Relaxed structures from a DFT study of these cases:
- W on In's site near the interface of amorphous Al2O3 on amorphous In3GaZn2O8
- W on In's site with added H near the interface of amorphous Al2O3 on amorphous In3GaZn2O8

They can include metastable forms and reference structures, such as a clean host or a free molecule. Learned potentials proposed many of the starting structures, and made any amorphous part.

A periodic cell (Al52Ga10HIn29O158WZn20, charge +4), relaxed in r2SCAN:
271
Lattice="11 0 0 0 11 0 0 0 26.1985" pbc="T T T"
O 0.331 10.053 0.218
O 7.534 9.465 0.268
In 8.219 3.525 0.386
O 5.429 7.109 0.382
In 2.542 3.713 0.614
Zn 3.61 0.314 0.739
Zn 6.923 0.242 0.773
O 9.181 5.203 0.963
Ga 5.692 5.265 0.978
O 6.012 3.229 1.111
In 3.435 7.434 1.116
In 9.404 9.121 1.075
O 1.309 7.723 1.172
O 3.829 5.194 1.402
In 0.066 6.02 1.405
Zn 0.048 2.412 1.62
O 9.183 2.236 1.673
O 3.271 9.656 1.724
O 3.297 2.018 1.886
Zn 1.337 9.719 1.962
O 1.031 3.965 2.277
O 5.841 0.126 2.403
O 9.449 7.491 2.387
O 0.861 0.784 2.559
O 8.857 10.531 2.568
In 5.338 2.138 2.739
O 6.494 5.694 2.671
Zn 8.428 5.753 2.671
O 3.979 7.243 3.167
Ga 2.337 1.541 3.45
Zn 4.085 5.152 3.387
Ga 10.321 0.107 3.511
Zn 8.871 2.748 3.484
In 4.276 9.471 3.549
O 0.56 6.503 3.624
O 0.234 9.444 3.634
O 7.162 1.989 3.904
O 9.418 4.529 3.979
Ga 10.198 7.743 4.084
In 7.257 10.722 4.092
O 4.676 3.495 4.194
Zn 2.311 7.107 4.247
O 6.135 8.958 4.224
O 3.517 0.356 4.276
In 0.62 4.427 4.316
In 6.347 6.901 4.496
O 10.053 1.545 4.595
O 2.635 5.279 4.822
O 1.761 2.556 4.89
O 8.502 7.138 4.961
O 2.925 8.695 5.197
Zn 1.17 9.493 5.363
O 8.836 10.214 5.534
In 6.307 2.878 5.586
O 6.804 4.993 5.641
O 10.813 8.116 5.897
Zn 4.306 0.502 6.014
O 6.347 0.54 5.965
In 8.912 5.056 5.994
In 3.156 3.832 6.118
O 0.045 4.821 6.333
O 5.186 6.959 6.265
In 9.123 1.1 6.427
Zn 1.173 1.542 6.5
O 4.529 2.358 6.639
In 8.816 8.435 6.718
O 8.128 3.01 6.756
O 1.282 10.619 6.88
Zn 0.345 6.573 7.027
In 3.836 8.224 7.065
Zn 5.836 5.47 7.273
O 10.636 1.775 7.61
O 9.3 6.501 7.619
O 4.328 10.267 7.592
O 2.102 2.854 7.714
O 1.727 7.761 7.893
O 7.186 8.836 7.942
In 6.405 10.824 7.966
O 4.168 4.701 8.062
Ga 0.885 9.479 8.23
O 8.291 0.635 8.35
In 3.974 2.561 8.699
In 7.725 2.819 8.815
O 10.147 9.248 8.918
O 5.913 1.736 9.018
In 0.382 3.076 8.987
O 6.784 4.949 8.985
Zn 8.642 5.686 9.201
O 4.389 7.927 9.175
O 9.451 3.934 9.64
In 6.537 8.073 9.72
In 3.893 10.066 9.738
Zn 2.162 7.494 9.806
O 3.264 1.048 9.942
O 1.779 9.667 9.87
In 9.333 0.115 10.027
In 4.754 5.313 9.985
O 6.021 10.059 10.281
O 1.747 3.822 10.4
O 10.824 1.456 10.466
O 8.456 7.222 10.51
Ga 10.096 8.14 10.476
Zn 1.504 0.549 10.607
O 0.431 6.934 10.683
O 4.567 3.358 10.778
O 7.957 1.739 10.86
Zn 5.965 1.926 11.026
O 3.125 6.322 11.028
O 5.962 6.622 11.266
Ga 2.93 2.917 11.599
In 9.298 3.052 11.63
O 9.747 9.637 11.588
In 1.318 5.342 11.838
O 3.792 9.469 11.949
Zn 7.761 6.243 12.085
Zn 5.582 10.383 12.189
O 2.166 1.376 12.293
In 4.388 7.447 12.287
O 10.95 3.582 12.589
O 8.045 4.478 12.664
O 5.479 1.16 12.754
O 2.794 4.19 12.945
O 6.303 8.84 13.135
Ga 10.279 9.891 13.338
O 10.251 0.754 13.618
Ga 1.01 1.518 13.667
In 2.611 9.532 13.668
O 0.55 5.796 13.8
O 0.599 8.651 13.784
O 8.132 7.216 13.883
O 3.368 7.528 13.994
O 5.682 3.804 14.225
Al 10.973 4.199 14.222
Ga 5.856 1.976 14.325
Al 7.537 4.084 14.322
Zn 3.864 4.45 14.434
O 7.741 2.275 14.469
H 7.177 0.034 14.606
O 1.625 0.052 14.608
W 7.247 8.55 14.656
O 9.036 9.587 14.725
Al 0.629 7.184 14.82
O 0.904 2.86 14.884
O 9.479 4.365 15.149
O 6.542 10.476 15.072
In 9.295 1.305 15.46
O 7.275 5.42 15.522
O 5.938 7.739 15.697
O 3.127 9.337 15.745
O 10.144 7.244 15.82
O 4.118 5.857 15.904
Al 3.47 7.589 15.863
Al 8.963 5.902 15.966
O 1.833 6.804 16.05
O 5.296 1.565 16.061
O 3.045 3.593 16.303
Al 9.764 8.929 16.347
Al 1.943 10.535 16.324
Al 5.778 5.728 16.454
O 8.052 8.505 16.632
Al 1.312 2.657 16.668
Al 2.315 5.217 16.754
Al 6.26 0.248 16.868
O 8.098 0.361 16.893
O 2.159 1.154 16.926
O 10.522 2.075 16.923
O 0.287 9.739 16.854
O 0.662 4.379 17.008
Al 4.511 2.859 17.067
O 5.718 4.14 17.336
Al 9.902 3.716 17.406
O 5.524 9.74 17.423
O 8.178 2.956 17.636
O 8.957 5.266 17.602
Al 6.565 8.247 17.57
O 3.849 7.699 17.813
O 6.588 6.431 17.923
Al 7.333 4.445 18.078
O 2.585 10.205 18.171
Al 8.06 1.381 18.358
Al 4.083 9.355 18.362
O 2.558 5.344 18.488
O 6.378 0.949 18.64
O 4.08 2.095 18.551
Al 0.851 9.613 18.661
Al 2.515 1.115 18.797
O 1.439 2.633 18.763
Al 2.8 6.969 19.087
O 10.208 3.533 19.202
Al 1.156 4.404 19.206
O 1.373 7.995 19.171
O 10.17 9.106 19.228
O 6.83 8.47 19.292
O 0.804 0.254 19.48
O 9.301 0.933 19.486
Al 10.878 1.884 19.507
O 0.072 5.773 19.486
Al 7.219 6.749 19.725
O 7.531 4.727 19.823
Al 5.08 1.522 19.929
Al 10.673 7.45 19.926
Al 9.455 5.062 19.973
O 8.931 6.821 20.041
O 4.5 9.374 20.097
Al 9.428 10.324 20.258
O 3.356 0.786 20.442
Al 6.28 9.698 20.486
O 3.493 6.735 20.695
O 5.926 2.815 20.933
O 1.838 4.283 20.938
O 5.977 6.309 20.905
O 7.946 10.034 21.039
O 5.795 0.36 21.151
O 0.423 1.915 21.234
Al 6.154 4.564 21.311
Al 0.894 0.201 21.442
O 1.911 9.756 21.445
Al 3.638 10.264 21.458
O 9.84 4.645 21.645
O 0.103 7.428 21.649
Al 2.914 5.44 21.727
O 10.345 10.432 21.728
Al 4.903 7.433 21.799
Al 1.322 3.072 22.121
O 6.147 8.731 22.054
Al 6.567 1.636 22.239
O 4.356 4.528 22.256
Al 1.627 8.153 22.404
Al 0.074 5.764 22.559
O 3.54 8.45 22.593
O 8.19 2.301 22.679
Al 7.581 9.55 22.697
O 7.172 4.831 22.814
O 1.861 6.317 22.836
O 2.713 2.373 22.991
Al 8.819 4.109 22.996
O 4.009 10.939 23.169
O 0.997 0.389 23.367
O 0.621 4.055 23.352
Al 10.443 10.016 23.431
O 7.034 0.076 23.511
Al 4.125 3.288 23.483
O 8.987 8.898 23.517
O 5.563 2.266 23.636
O 5.056 6.708 23.569
Al 2.634 0.798 23.814
O 9.757 5.864 23.787
O 0.719 8.813 23.878
Al 6.477 5.809 24.134
Al 4.08 8.057 24.233
Al 8.573 1.539 24.26
Al 5.405 10.894 24.292
Al 9.201 7.362 24.448
O 9.845 0.34 24.578
O 9.343 3.338 24.618
O 7.473 7.138 24.799
O 5.341 9.186 24.825
Al 0.065 3.833 24.985
O 3.984 3.357 25.259
Al 0.536 0.585 25.378
O 2.768 8.003 25.352
O 2.353 0.512 25.49
O 6.433 4.633 25.457
O 7.437 1.798 25.618
Al 5.671 2.595 25.552
Al 0.973 8.392 25.636
O 5.171 0.783 25.82
O 10.228 7.741 25.82
Al 6.5 8.251 25.804
O 0.525 2.319 25.865
O 0.992 4.957 25.976

A periodic cell (Al52Ga10HIn29O158WZn20, charge +4), relaxed in r2SCAN:
271
Lattice="11 0 0 0 11 0 0 0 26.1985" pbc="T T T"
O 0.327 10.043 0.215
O 7.533 9.46 0.264
In 8.217 3.521 0.382
O 5.427 7.1 0.382
In 2.537 3.706 0.613
Zn 3.608 0.308 0.741
Zn 6.928 0.238 0.778
O 9.179 5.198 0.958
Ga 5.686 5.255 0.978
O 6.005 3.219 1.111
In 3.434 7.427 1.119
In 9.403 9.117 1.069
O 1.307 7.716 1.173
O 3.823 5.187 1.403
In 0.062 6.014 1.397
Zn 0.041 2.408 1.619
O 9.176 2.233 1.674
O 3.264 9.65 1.723
O 3.287 2.012 1.887
Zn 1.329 9.715 1.962
O 1.024 3.963 2.273
O 5.832 0.121 2.401
O 9.44 7.487 2.377
O 0.851 0.781 2.563
O 8.845 10.53 2.561
In 5.328 2.133 2.739
O 6.491 5.684 2.664
Zn 8.424 5.747 2.667
O 3.977 7.236 3.17
Zn 4.066 5.139 3.388
Ga 10.306 0.106 3.51
Ga 2.328 1.538 3.453
Zn 8.858 2.741 3.486
In 4.265 9.47 3.549
O 0.548 6.499 3.618
O 0.218 9.44 3.626
O 7.149 1.983 3.909
O 9.407 4.522 3.975
Ga 10.185 7.739 4.074
In 7.245 10.721 4.092
O 4.662 3.486 4.194
Zn 2.298 7.101 4.237
O 6.123 8.957 4.227
O 3.511 0.354 4.276
In 0.607 4.423 4.313
In 6.327 6.894 4.478
O 10.037 1.539 4.601
O 2.62 5.275 4.821
O 1.748 2.555 4.892
O 8.485 7.13 4.944
O 2.899 8.694 5.186
Zn 1.146 9.495 5.36
O 8.824 10.215 5.527
In 6.287 2.871 5.591
O 6.791 4.986 5.631
O 10.789 8.116 5.888
Zn 4.296 0.496 6.017
O 6.341 0.543 5.978
In 8.895 5.05 5.989
In 3.137 3.833 6.129
O 5.16 6.944 6.239
O 0.028 4.822 6.327
In 9.1 1.094 6.434
Zn 1.143 1.554 6.502
O 4.506 2.35 6.642
In 8.788 8.428 6.695
O 8.107 3.01 6.762
O 1.235 10.626 6.874
Zn 0.318 6.573 7.019
In 3.81 8.204 7.044
Zn 5.821 5.468 7.258
O 10.606 1.807 7.605
O 9.275 6.5 7.612
O 4.314 10.243 7.578
O 2.082 2.853 7.726
O 1.692 7.766 7.885
O 7.161 8.842 7.908
O 4.15 4.699 8.044
In 6.389 10.831 7.983
Ga 0.844 9.487 8.225
O 8.281 0.635 8.372
In 3.959 2.562 8.704
In 7.725 2.823 8.822
O 10.118 9.261 8.94
O 5.908 1.751 9.024
In 0.366 3.077 9.002
O 6.756 4.992 8.986
O 4.378 7.874 9.139
Zn 8.628 5.696 9.207
O 9.434 3.946 9.658
In 6.504 8.037 9.659
In 3.858 10.032 9.705
Zn 2.082 7.494 9.799
O 3.271 1.023 9.926
O 1.748 9.661 9.857
In 4.723 5.352 9.963
In 9.321 0.124 10.058
O 5.98 10.021 10.272
O 1.72 3.829 10.421
O 10.826 1.455 10.466
O 8.416 7.239 10.499
Ga 10.055 8.154 10.494
Zn 1.515 0.562 10.612
O 0.376 6.929 10.699
O 4.542 3.389 10.758
O 7.944 1.77 10.876
Zn 5.951 1.974 11.026
O 3.071 6.333 10.998
O 5.934 6.662 11.297
Ga 2.926 2.953 11.622
O 9.702 9.634 11.623
In 9.284 3.073 11.659
In 1.286 5.347 11.855
O 3.707 9.474 11.923
Zn 7.772 6.319 12.144
Zn 5.452 10.464 12.148
O 2.18 1.395 12.296
In 4.303 7.443 12.282
H 6.743 8.443 12.482
O 10.944 3.571 12.619
O 5.433 1.22 12.739
O 8.101 4.561 12.707
O 2.82 4.246 12.943
O 6.137 8.876 13.097
Ga 10.274 9.879 13.369
O 10.263 0.753 13.556
Ga 1.004 1.518 13.66
O 8.103 7.639 13.694
In 2.58 9.539 13.674
O 0.52 5.791 13.817
O 0.588 8.634 13.786
O 3.299 7.533 13.996
Ga 5.984 1.888 14.331
O 5.726 3.751 14.265
Al 7.533 4.102 14.323
Al 10.986 4.182 14.255
O 7.823 2.312 14.442
Zn 3.908 4.399 14.442
O 1.598 0.049 14.626
Al 0.638 7.178 14.831
O 0.978 2.871 14.87
W 7.29 8.786 14.853
O 9.171 9.715 14.917
O 6.594 10.449 14.985
O 9.547 4.344 15.265
In 9.25 1.148 15.415
O 7.342 5.532 15.43
O 3.153 9.344 15.747
O 10.148 7.252 15.849
O 5.989 7.792 15.75
O 4.169 5.886 15.874
Al 3.47 7.589 15.862
Al 9.007 5.891 16.018
O 5.333 1.538 16.055
O 1.841 6.788 16.065
O 3.094 3.601 16.282
Al 1.975 10.538 16.336
Al 5.837 5.765 16.406
Al 9.839 8.926 16.464
Al 1.313 2.628 16.65
Al 2.343 5.198 16.749
O 8.082 8.535 16.7
O 10.515 2.03 16.843
Al 6.258 0.247 16.896
O 8.065 0.341 16.924
O 2.208 1.159 16.92
O 0.368 9.724 16.897
Al 4.554 2.861 17.04
O 0.696 4.346 17.028
Al 9.889 3.668 17.336
O 5.769 4.152 17.264
O 5.537 9.745 17.46
O 8.171 2.937 17.638
O 8.954 5.241 17.636
Al 6.548 8.232 17.608
O 3.863 7.701 17.822
O 6.611 6.424 17.922
Al 7.334 4.423 18.096
O 2.619 10.221 18.192
Al 8.062 1.372 18.371
Al 4.095 9.35 18.387
O 4.111 2.128 18.543
O 2.582 5.331 18.482
O 6.379 0.952 18.667
Al 0.897 9.611 18.688
Al 2.551 1.128 18.79
O 1.445 2.606 18.76
Al 2.817 6.953 19.087
O 10.216 3.509 19.161
Al 1.156 4.386 19.163
O 1.395 7.987 19.186
O 10.174 9.089 19.185
O 6.831 8.452 19.319
O 0.813 0.241 19.496
O 9.314 0.913 19.48
Al 10.888 1.871 19.509
O 0.084 5.762 19.459
Al 7.231 6.729 19.739
O 7.527 4.716 19.834
Al 5.092 1.528 19.932
Al 9.469 5.041 19.935
Al 10.686 7.433 19.915
O 8.945 6.807 20.027
O 4.51 9.362 20.118
Al 9.438 10.302 20.246
O 3.381 0.796 20.43
Al 6.286 9.692 20.503
O 3.506 6.725 20.695
O 5.934 2.809 20.944
O 1.838 4.272 20.919
O 5.985 6.302 20.918
O 7.957 10.029 21.04
O 5.793 0.351 21.164
O 0.418 1.905 21.239
Al 6.155 4.556 21.323
Al 0.896 0.192 21.444
O 1.932 9.76 21.446
Al 3.656 10.28 21.459
O 9.845 4.635 21.62
O 0.112 7.425 21.637
Al 2.915 5.426 21.714
O 10.358 10.398 21.716
Al 4.908 7.428 21.806
Al 1.323 3.069 22.109
O 6.156 8.725 22.068
Al 6.57 1.629 22.248
O 4.355 4.517 22.253
Al 1.639 8.145 22.4
Al 0.075 5.757 22.541
O 3.543 8.434 22.602
O 8.196 2.291 22.676
Al 7.59 9.547 22.703
O 7.178 4.821 22.819
O 1.861 6.303 22.823
O 2.709 2.365 22.988
Al 8.83 4.105 22.983
O 4.01 10.935 23.175
O 0.617 4.047 23.342
O 0.994 0.376 23.366
Al 10.45 10.005 23.428
O 7.036 0.07 23.517
Al 4.122 3.279 23.483
O 8.994 8.889 23.518
O 5.564 2.263 23.64
O 5.063 6.696 23.574
Al 2.631 0.79 23.815
O 9.755 5.857 23.765
O 0.725 8.8 23.874
Al 6.484 5.8 24.138
Al 4.082 8.04 24.239
Al 8.576 1.536 24.261
Al 5.407 10.882 24.298
Al 9.204 7.35 24.444
O 9.845 0.331 24.573
O 9.344 3.334 24.613
O 7.478 7.128 24.804
O 5.339 9.175 24.83
Al 0.066 3.824 24.978
O 3.979 3.349 25.259
Al 0.533 0.577 25.378
O 2.767 7.988 25.355
O 2.35 0.505 25.491
O 6.432 4.624 25.461
O 7.438 1.792 25.618
Al 5.669 2.587 25.552
Al 0.975 8.38 25.634
O 5.171 0.775 25.822
O 10.233 7.727 25.816
Al 6.501 8.241 25.806
O 0.521 2.311 25.863
O 0.99 4.949 25.969

A periodic cell (Al52Ga10HIn29O158WZn20, charge +4), relaxed in r2SCAN:
271
Lattice="11 0 0 0 11 0 0 0 26.1985" pbc="T T T"
O 0.315 10.043 0.221
O 7.529 9.467 0.27
In 8.202 3.529 0.409
O 5.416 7.106 0.38
In 2.535 3.726 0.636
Zn 6.935 0.247 0.798
Zn 3.597 0.323 0.761
O 9.174 5.207 0.967
Ga 5.684 5.268 0.994
O 6.002 3.231 1.123
In 3.425 7.437 1.128
In 9.395 9.108 1.087
O 1.298 7.721 1.173
O 3.823 5.202 1.417
In 0.061 6.015 1.425
Zn 0.04 2.419 1.638
O 9.175 2.238 1.681
O 3.263 9.659 1.731
O 3.287 2.028 1.894
Zn 1.329 9.711 1.97
O 1.018 3.979 2.28
O 5.836 0.13 2.41
O 9.448 7.486 2.4
O 0.858 0.788 2.559
O 8.847 10.533 2.565
O 6.489 5.706 2.679
Zn 8.423 5.752 2.684
In 5.328 2.139 2.757
O 3.966 7.254 3.172
Zn 4.098 5.175 3.408
Ga 10.313 0.109 3.509
Ga 2.331 1.546 3.46
Zn 8.868 2.757 3.497
O 0.563 6.512 3.631
O 0.227 9.448 3.636
In 4.273 9.476 3.559
O 7.16 1.997 3.907
O 9.417 4.538 3.988
Ga 10.195 7.744 4.103
In 7.255 10.726 4.107
O 4.683 3.511 4.197
O 6.138 8.959 4.218
O 3.526 0.372 4.277
In 0.626 4.437 4.328
Zn 2.31 7.119 4.272
In 6.368 6.913 4.527
O 10.049 1.548 4.587
O 2.641 5.291 4.835
O 1.766 2.572 4.893
O 8.513 7.153 4.984
O 2.929 8.715 5.203
Zn 1.169 9.508 5.366
O 8.836 10.218 5.547
In 6.307 2.895 5.589
O 6.813 5.011 5.656
O 10.828 8.123 5.904
Zn 4.298 0.522 6.027
O 6.339 0.546 5.956
In 8.922 5.061 6.014
In 3.151 3.857 6.149
O 0.058 4.838 6.333
O 5.174 6.96 6.271
In 9.13 1.107 6.428
Zn 1.181 1.561 6.506
O 4.531 2.38 6.643
O 8.12 3.012 6.757
In 8.848 8.45 6.764
O 1.278 10.639 6.879
Zn 0.362 6.581 7.045
In 3.845 8.247 7.077
Zn 5.832 5.478 7.29
O 10.63 1.854 7.567
O 9.315 6.498 7.629
O 4.332 10.293 7.607
O 2.113 2.855 7.731
O 1.752 7.766 7.892
O 7.177 8.84 7.947
In 6.419 10.828 7.949
O 4.177 4.712 8.098
Ga 0.909 9.482 8.226
O 8.309 0.631 8.356
In 3.988 2.571 8.711
In 7.731 2.818 8.821
O 10.163 9.232 8.873
O 5.921 1.715 9.002
In 0.388 3.064 9.016
O 6.797 4.934 8.987
Zn 8.646 5.688 9.217
O 4.387 7.966 9.181
O 9.455 3.937 9.656
In 6.534 8.091 9.741
Zn 2.223 7.496 9.811
In 3.922 10.083 9.771
O 1.801 9.674 9.86
In 9.339 0.118 10.045
O 3.291 1.071 9.984
In 4.811 5.291 10.034
O 10.856 1.436 10.415
O 1.776 3.779 10.423
Ga 10.135 8.129 10.44
O 6.045 10.064 10.36
O 8.479 7.249 10.464
Zn 1.516 0.53 10.613
O 0.474 6.92 10.662
O 4.608 3.334 10.792
O 7.955 1.756 10.861
Zn 5.955 1.833 11.009
O 3.17 6.305 11.041
O 5.985 6.647 11.287
O 9.806 9.635 11.543
Ga 2.972 2.85 11.605
In 9.24 3.104 11.655
In 1.371 5.314 11.826
O 3.768 9.442 11.937
Zn 7.816 6.435 12.149
O 2.186 1.319 12.319
Zn 5.583 10.321 12.286
In 4.393 7.421 12.368
O 10.937 3.49 12.596
O 8.096 4.636 12.684
O 5.434 1.145 12.756
O 2.831 4.147 12.941
O 5.976 8.686 13.34
Ga 10.329 9.876 13.299
O 10.254 0.754 13.472
O 8.373 7.828 13.532
Ga 0.971 1.506 13.635
In 2.57 9.533 13.612
O 0.61 8.598 13.717
O 0.512 5.73 13.75
O 3.148 7.474 13.964
Al 10.927 4.146 14.207
Ga 6.032 1.897 14.295
O 5.75 3.763 14.316
Al 7.564 4.164 14.306
O 7.848 2.366 14.418
Zn 3.922 4.422 14.408
O 7.062 10.632 14.511
O 1.571 0.003 14.623
W 7.361 8.883 14.588
Al 0.651 7.131 14.727
O 0.923 2.848 14.867
O 9.343 9.768 14.903
O 9.462 4.385 15.192
In 9.151 1.021 15.331
O 7.291 5.686 15.364
H 5.133 8.808 15.658
O 3.218 9.299 15.717
O 4.246 5.923 15.777
O 10.177 7.206 15.792
Al 3.36 7.496 15.827
O 5.853 8.139 15.758
O 5.331 1.534 16.042
Al 8.969 5.922 15.997
O 1.78 6.689 16.044
O 3.062 3.62 16.272
Al 1.983 10.488 16.317
Al 5.828 5.706 16.427
Al 9.878 8.876 16.368
O 8.079 8.502 16.516
Al 1.205 2.548 16.628
O 10.417 1.968 16.8
Al 2.182 5.113 16.764
O 7.935 0.315 16.933
O 2.168 1.125 16.909
O 0.395 9.649 16.901
Al 4.502 2.863 17.01
O 0.594 4.276 17.01
Al 6.158 0.4 17.124
Al 9.832 3.622 17.325
O 5.752 4.136 17.296
Al 6.612 8.335 17.545
O 5.492 9.831 17.493
O 8.143 2.892 17.64
O 8.881 5.204 17.593
O 3.794 7.675 17.805
O 6.562 6.518 17.863
Al 7.32 4.349 18.124
O 2.611 10.195 18.183
Al 8.106 1.336 18.378
Al 4.068 9.302 18.407
O 4.11 2.058 18.503
O 2.506 5.292 18.474
Al 0.88 9.584 18.689
O 6.412 1.03 18.79
Al 2.521 1.09 18.78
O 1.414 2.583 18.752
Al 2.775 6.914 19.076
O 10.175 3.479 19.165
Al 1.105 4.348 19.205
O 1.365 7.956 19.189
O 10.163 9.075 19.211
O 6.866 8.52 19.273
O 0.819 0.224 19.494
O 9.332 0.874 19.489
Al 10.88 1.847 19.528
O 0.037 5.735 19.454
Al 7.193 6.762 19.683
O 7.493 4.707 19.829
Al 10.659 7.415 19.914
Al 5.046 1.546 19.983
Al 9.427 5.028 19.95
O 8.907 6.796 19.999
O 4.505 9.338 20.129
Al 9.428 10.272 20.275
O 3.351 0.796 20.436
Al 6.278 9.701 20.515
O 3.474 6.705 20.683
O 1.81 4.257 20.934
O 5.959 6.316 20.875
O 5.893 2.819 20.979
O 7.936 10.063 21.069
O 5.738 0.343 21.196
O 0.413 1.892 21.246
Al 6.125 4.574 21.333
O 1.929 9.745 21.44
Al 0.899 0.178 21.453
Al 3.655 10.275 21.476
O 9.818 4.631 21.627
O 0.087 7.409 21.634
Al 2.888 5.423 21.722
O 10.359 10.387 21.728
Al 4.889 7.428 21.796
Al 1.301 3.057 22.137
O 6.156 8.711 22.059
Al 6.547 1.626 22.278
O 4.332 4.527 22.262
Al 1.619 8.141 22.401
Al 0.052 5.754 22.552
O 3.534 8.429 22.599
O 8.172 2.301 22.694
Al 7.567 9.552 22.726
O 7.155 4.841 22.817
O 1.839 6.302 22.828
O 2.698 2.372 23.006
Al 8.805 4.12 23.001
O 3.988 10.932 23.196
O 0.992 0.372 23.364
O 0.59 4.048 23.353
Al 10.442 10.013 23.445
O 7.004 0.073 23.525
Al 4.108 3.293 23.503
O 8.98 8.9 23.528
O 5.052 6.697 23.565
O 5.545 2.273 23.659
Al 2.617 0.796 23.836
O 9.725 5.863 23.766
O 0.71 8.795 23.874
Al 6.469 5.811 24.151
Al 4.074 8.039 24.241
Al 8.578 1.563 24.282
Al 5.385 10.886 24.321
Al 9.189 7.359 24.453
O 9.84 0.346 24.578
O 9.328 3.347 24.625
O 7.463 7.141 24.808
O 5.331 9.176 24.83
Al 0.053 3.83 24.999
O 3.968 3.363 25.275
Al 0.518 0.582 25.409
O 2.758 7.991 25.354
O 2.333 0.515 25.509
O 6.424 4.632 25.468
O 7.429 1.799 25.631
Al 5.657 2.595 25.57
Al 0.964 8.379 25.639
O 5.156 0.785 25.837
O 10.22 7.732 25.82
Al 6.492 8.251 25.818
O 0.501 2.317 25.875
O 0.982 4.958 25.977
